Relaxed crystal structures

CsErS2 (P63/mmc), relaxed in r2SCAN+rVV10:
{"group": "P6_3/mmc", "cell": {"a": 4.013, "c": 15.983}, "sites": [["Cs", "2c", "1/3", "2/3", 0.25], ["Er", "2a", 0, 0, 0], ["S", "4f", "1/3", "2/3", 0.5909]]}

RbKF2 (P63/mmc), relaxed in r2SCAN+rVV10:
{"group": "P6_3/mmc", "cell": {"a": 3.789, "c": 12.826}, "sites": [["Rb", "2c", "1/3", "2/3", 0.25], ["K", "2a", 0, 0, 0], ["F", "4f", "1/3", "2/3", 0.6173]]}

NaF (P63/mmc), relaxed in r2SCAN+rVV10:
{"group": "P6_3/mmc", "cell": {"a": 3.192, "c": 10.852}, "sites": [["F", "2c", "1/3", "2/3", 0.25], ["F", "2a", 0, 0, 0], ["Na", "4f", "1/3", "2/3", 0.623]]}

KNaF2 (P63/mmc), relaxed in r2SCAN+rVV10:
{"group": "P6_3/mmc", "cell": {"a": 3.424, "c": 11.709}, "sites": [["K", "2c", "1/3", "2/3", 0.25], ["Na", "2a", 0, 0, 0], ["F", "4f", "1/3", "2/3", 0.6078]]}

CsF (P63/mmc), relaxed in r2SCAN:
{"group": "P6_3/mmc", "cell": {"a": 4.193, "c": 14.153}, "sites": [["Cs", "2c", "1/3", "2/3", 0.25], ["Cs", "2a", 0, 0, 0], ["F", "4f", "1/3", "2/3", 0.6246]]}

RbF (P63/mmc), relaxed in r2SCAN+rVV10:
{"group": "P6_3/mmc", "cell": {"a": 3.885, "c": 13.275}, "sites": [["Rb", "2c", "1/3", "2/3", 0.25], ["Rb", "2a", 0, 0, 0], ["F", "4f", "1/3", "2/3", 0.6241]]}

KF (P63/mmc), relaxed in r2SCAN+rVV10:
{"group": "P6_3/mmc", "cell": {"a": 3.671, "c": 12.578}, "sites": [["K", "2c", "1/3", "2/3", 0.25], ["K", "2a", 0, 0, 0], ["F", "4f", "1/3", "2/3", 0.6237]]}

RbF (Pm-3m), relaxed in r2SCAN+rVV10:
{"group": "Pm-3m", "cell": {"a": 3.345}, "sites": [["Rb", "1a", 0, 0, 0], ["F", "1b", 0.5, 0.5, 0.5]]}
